Relaxed crystal structures

GeSb7Te4 (P-3m1), relaxed in r2SCAN+rVV10:
{"group": "P-3m1", "cell": {"a": 4.299, "c": 22.076}, "sites": [["Ge", "1a", 0, 0, 0], ["Te", "2d", "1/3", "2/3", 0.9254], ["Sb", "2d", "1/3", "2/3", 0.1636], ["Te", "2c", 0, 0, 0.2443], ["Sb", "2d", "1/3", "2/3", 0.6593], ["Sb", "2d", "1/3", "2/3", 0.4166], ["Sb", "1b", 0, 0, 0.5]]}

GeSb6Te4 (R-3m), no spin, relaxed in r2SCAN+rVV10:
{"group": "R-3m", "cell": {"a": 4.285, "c": 63.944}, "sites": [["Ge", "3a", 0, 0, 0], ["Te", "6c", 0, 0, 0.3593], ["Sb", "6c", 0, 0, 0.7236], ["Te", "6c", 0, 0, 0.0836], ["Sb", "6c", 0, 0, 0.4576], ["Sb", "6c", 0, 0, 0.8149]]}

Ni3CoTe8 (P-3m1), relaxed in r2SCAN+rVV10:
{"group": "P-3m1", "cell": {"a": 3.834, "c": 21.258}, "sites": [["Co", "1a", 0, 0, 0], ["Ni", "1b", 0, 0, 0.5], ["Ni", "2c", 0, 0, 0.2506], ["Te", "2d", "1/3", "2/3", 0.0599], ["Te", "2d", "1/3", "2/3", 0.8106], ["Te", "2d", "1/3", "2/3", 0.3118], ["Te", "2d", "1/3", "2/3", 0.5615]]}

InGe4SbTe6 (P-3m1), relaxed in r2SCAN+rVV10:
{"group": "P-3m1", "cell": {"a": 4.259, "c": 21.471}, "sites": [["Sb", "1a", 0, 0, 0], ["Te", "2d", "1/3", "2/3", 0.9141], ["Ge", "2d", "1/3", "2/3", 0.1738], ["Te", "2c", 0, 0, 0.2446], ["Ge", "2d", "1/3", "2/3", 0.6666], ["Te", "2d", "1/3", "2/3", 0.404], ["In", "1b", 0, 0, 0.5]]}

TlBiGeTe3 (P-3m1), relaxed in r2SCAN+rVV10:
{"group": "P-3m1", "cell": {"a": 4.374, "c": 23.155}, "sites": [["Te", "1a", 0, 0, 0], ["Bi", "2d", "1/3", "2/3", 0.9121], ["Te", "2d", "1/3", "2/3", 0.1631], ["Ge", "2c", 0, 0, 0.2531], ["Te", "2d", "1/3", "2/3", 0.6889], ["Tl", "2d", "1/3", "2/3", 0.4191], ["Te", "1b", 0, 0, 0.5]]}

CuNi3Te8 (P-3m1), relaxed in r2SCAN+rVV10:
{"group": "P-3m1", "cell": {"a": 3.872, "c": 20.999}, "sites": [["Cu", "1a", 0, 0, 0], ["Ni", "1b", 0, 0, 0.5], ["Ni", "2c", 0, 0, 0.249], ["Te", "2d", "1/3", "2/3", 0.0684], ["Te", "2d", "1/3", "2/3", 0.8141], ["Te", "2d", "1/3", "2/3", 0.3094], ["Te", "2d", "1/3", "2/3", 0.5611]]}

CuNi3Te8 (P-3m1), relaxed in LDA:
{"group": "P-3m1", "cell": {"a": 3.822, "c": 20.362}, "sites": [["Cu", "1a", 0, 0, 0], ["Ni", "1b", 0, 0, 0.5], ["Ni", "2c", 0, 0, 0.251], ["Te", "2d", "1/3", "2/3", 0.0693], ["Te", "2d", "1/3", "2/3", 0.8129], ["Te", "2d", "1/3", "2/3", 0.3125], ["Te", "2d", "1/3", "2/3", 0.5622]]}

Cu3NiTe8 (P-3m1), relaxed in r2SCAN+rVV10:
{"group": "P-3m1", "cell": {"a": 3.94, "c": 20.529}, "sites": [["Cu", "1a", 0, 0, 0], ["Ni", "1b", 0, 0, 0.5], ["Cu", "2c", 0, 0, 0.251], ["Te", "2d", "1/3", "2/3", 0.0692], ["Te", "2d", "1/3", "2/3", 0.8195], ["Te", "2d", "1/3", "2/3", 0.3171], ["Te", "2d", "1/3", "2/3", 0.5621]]}

CuNi2ScTe8 (P-3m1), relaxed in r2SCAN+rVV10:
{"group": "P-3m1", "cell": {"a": 3.901, "c": 22.185}, "sites": [["Cu", "1a", 0, 0, 0], ["Sc", "1b", 0, 0, 0.5], ["Ni", "2c", 0, 0, 0.2355], ["Te", "2d", "1/3", "2/3", 0.0643], ["Te", "2d", "1/3", "2/3", 0.8227], ["Te", "2d", "1/3", "2/3", 0.2916], ["Te", "2d", "1/3", "2/3", 0.5804]]}

Cu2NiHfTe8 (P-3m1), relaxed in r2SCAN+rVV10:
{"group": "P-3m1", "cell": {"a": 3.92, "c": 22.646}, "sites": [["Hf", "1a", 0, 0, 0], ["Ni", "1b", 0, 0, 0.5], ["Cu", "2c", 0, 0, 0.2739], ["Te", "2d", "1/3", "2/3", 0.0781], ["Te", "2d", "1/3", "2/3", 0.7855], ["Te", "2d", "1/3", "2/3", 0.3375], ["Te", "2d", "1/3", "2/3", 0.5577]]}

HfTe2 (P-3m1), no spin, relaxed in r2SCAN+rVV10:
{"group": "P-3m1", "cell": {"a": 3.977, "c": 6.758}, "sites": [["Hf", "1a", 0, 0, 0], ["Te", "2d", "1/3", "2/3", 0.2579]]}

CuNi2CoTe8 (P-3m1), relaxed in r2SCAN+rVV10:
{"group": "P-3m1", "cell": {"a": 3.844, "c": 21.244}, "sites": [["Cu", "1a", 0, 0, 0], ["Co", "1b", 0, 0, 0.5], ["Ni", "2c", 0, 0, 0.2489], ["Te", "2d", "1/3", "2/3", 0.0685], ["Te", "2d", "1/3", "2/3", 0.8134], ["Te", "2d", "1/3", "2/3", 0.3092], ["Te", "2d", "1/3", "2/3", 0.5595]]}

Cu2NiCoTe8 (P-3m1), relaxed in r2SCAN+rVV10:
{"group": "P-3m1", "cell": {"a": 3.877, "c": 20.933}, "sites": [["Co", "1a", 0, 0, 0], ["Ni", "1b", 0, 0, 0.5], ["Cu", "2c", 0, 0, 0.2512], ["Te", "2d", "1/3", "2/3", 0.0602], ["Te", "2d", "1/3", "2/3", 0.8157], ["Te", "2d", "1/3", "2/3", 0.3198], ["Te", "2d", "1/3", "2/3", 0.5625]]}

CuNiTe4 (P-3m1), no spin, relaxed in r2SCAN+rVV10:
{"group": "P-3m1", "cell": {"a": 3.899, "c": 10.36}, "sites": [["Cu", "1b", 0, 0, 0.5], ["Ni", "1a", 0, 0, 0], ["Te", "2d", "1/3", "2/3", 0.125], ["Te", "2d", "1/3", "2/3", 0.6365]]}

Bi7Te5 (P-3m1), relaxed in r2SCAN+D4:
{"group": "P-3m1", "cell": {"a": 4.411, "c": 24.899}, "sites": [["Bi", "1a", 0, 0, 0], ["Te", "2d", "1/3", "2/3", 0.926], ["Bi", "2d", "1/3", "2/3", 0.1726], ["Bi", "2c", 0, 0, 0.2394], ["Te", "2d", "1/3", "2/3", 0.6512], ["Bi", "2d", "1/3", "2/3", 0.4181], ["Te", "1b", 0, 0, 0.5]]}

YBi6Te5 (P-3m1), relaxed in r2SCAN+D4:
{"group": "P-3m1", "cell": {"a": 4.396, "c": 25.085}, "sites": [["Y", "1a", 0, 0, 0], ["Te", "2d", "1/3", "2/3", 0.9305], ["Bi", "2d", "1/3", "2/3", 0.1731], ["Bi", "2c", 0, 0, 0.2394], ["Te", "2d", "1/3", "2/3", 0.6504], ["Bi", "2d", "1/3", "2/3", 0.4184], ["Te", "1b", 0, 0, 0.5]]}

Bi7Te5 (P-3m1), relaxed in r2SCAN+rVV10:
{"group": "P-3m1", "cell": {"a": 4.403, "c": 24.763}, "sites": [["Bi", "1a", 0, 0, 0], ["Te", "2d", "1/3", "2/3", 0.9255], ["Bi", "2d", "1/3", "2/3", 0.1727], ["Bi", "2c", 0, 0, 0.2402], ["Te", "2d", "1/3", "2/3", 0.6522], ["Bi", "2d", "1/3", "2/3", 0.4177], ["Te", "1b", 0, 0, 0.5]]}

CuNi2GeTe8 (P-3m1), relaxed in r2SCAN+rVV10:
{"group": "P-3m1", "cell": {"a": 3.911, "c": 21.53}, "sites": [["Cu", "1a", 0, 0, 0], ["Ge", "1b", 0, 0, 0.5], ["Ni", "2c", 0, 0, 0.241], ["Te", "2d", "1/3", "2/3", 0.0659], ["Te", "2d", "1/3", "2/3", 0.8189], ["Te", "2d", "1/3", "2/3", 0.2995], ["Te", "2d", "1/3", "2/3", 0.5787]]}
